Relaxed structures: Fm-3m NiSi2(110) on I4/mmm TiAl3(112)

4 cells of NiSi2(110) on 3 of TiAl3(112), with [001] along [1-10]; the film is strained by +0.4% and −0.2% in the plane and +0.1% along its normal. The learned potential PET-MAD placed the film on the substrate, for up to three pairs of terminations. DFT then relaxed up to 6 Å on each side of the interface, with the rest of the substrate held and the rest of the film rigid, and the same atoms of each slab alone.

The strained slab of Fm-3m NiSi2(110) alone (28 Ni and 56 Si atoms), relaxed in r2SCAN+rVV10:
84
Lattice="0 5.3961 0 -15.1633 0 0 0 0 25.6" pbc="T T F"
Si -11.992 1.345 7.058
Si -8.199 1.345 7.058
Si -4.41 1.345 7.058
Si -0.617 1.345 7.058
Ni -13.886 2.781 7.146
Ni -10.095 2.779 7.147
Ni -6.304 2.781 7.146
Ni -2.513 2.779 7.146
Si -11.989 4.215 7.058
Si -8.201 4.214 7.058
Si -4.408 4.214 7.058
Si -0.619 4.215 7.058
Si -13.886 1.433 8.942
Si -10.095 1.431 8.943
Si -6.305 1.432 8.942
Si -2.514 1.431 8.943
Si -13.886 4.128 8.943
Si -10.095 4.127 8.943
Si -6.305 4.128 8.943
Si -2.514 4.127 8.942
Ni -11.991 0.082 9.092
Ni -8.2 0.081 9.092
Ni -4.409 0.081 9.092
Ni -0.618 0.082 9.092
Si -11.992 1.431 10.91
Si -8.201 1.431 10.91
Si -4.41 1.431 10.91
Si -0.619 1.431 10.91
Ni -13.887 2.78 10.896
Ni -10.096 2.779 10.896
Ni -6.306 2.78 10.896
Ni -2.515 2.779 10.896
Si -11.992 4.128 10.911
Si -8.201 4.128 10.911
Si -4.41 4.128 10.911
Si -0.619 4.128 10.911
Ni -11.992 0.081 12.803
Ni -8.201 0.081 12.803
Ni -4.411 0.081 12.803
Ni -0.62 0.081 12.803
Si -13.888 1.433 12.803
Si -10.097 1.433 12.803
Si -6.306 1.433 12.803
Si -2.515 1.433 12.803
Si -13.888 4.126 12.803
Si -10.097 4.126 12.803
Si -6.306 4.126 12.803
Si -2.515 4.126 12.803
Si -11.992 1.445 14.678
Si -8.202 1.445 14.678
Si -4.411 1.445 14.678
Si -0.62 1.445 14.678
Ni -13.888 2.781 14.686
Ni -10.097 2.781 14.686
Ni -6.306 2.781 14.686
Ni -2.515 2.781 14.686
Si -11.992 4.115 14.68
Si -8.201 4.115 14.68
Si -4.41 4.115 14.68
Si -0.619 4.115 14.68
Ni -11.991 0.084 16.476
Ni -8.2 0.084 16.476
Ni -4.409 0.084 16.476
Ni -0.618 0.084 16.476
Si -13.886 1.427 16.629
Si -10.095 1.427 16.629
Si -6.304 1.427 16.629
Si -2.514 1.427 16.629
Si -13.885 4.137 16.628
Si -10.094 4.137 16.628
Si -6.303 4.137 16.628
Si -2.513 4.137 16.628
Ni -13.885 2.784 18.413
Ni -10.094 2.784 18.413
Ni -6.303 2.784 18.413
Ni -2.512 2.784 18.413
Si -11.988 1.348 18.525
Si -8.197 1.348 18.525
Si -4.406 1.348 18.525
Si -0.615 1.348 18.525
Si -11.988 4.217 18.522
Si -8.197 4.217 18.522
Si -4.407 4.217 18.522
Si -0.616 4.217 18.522
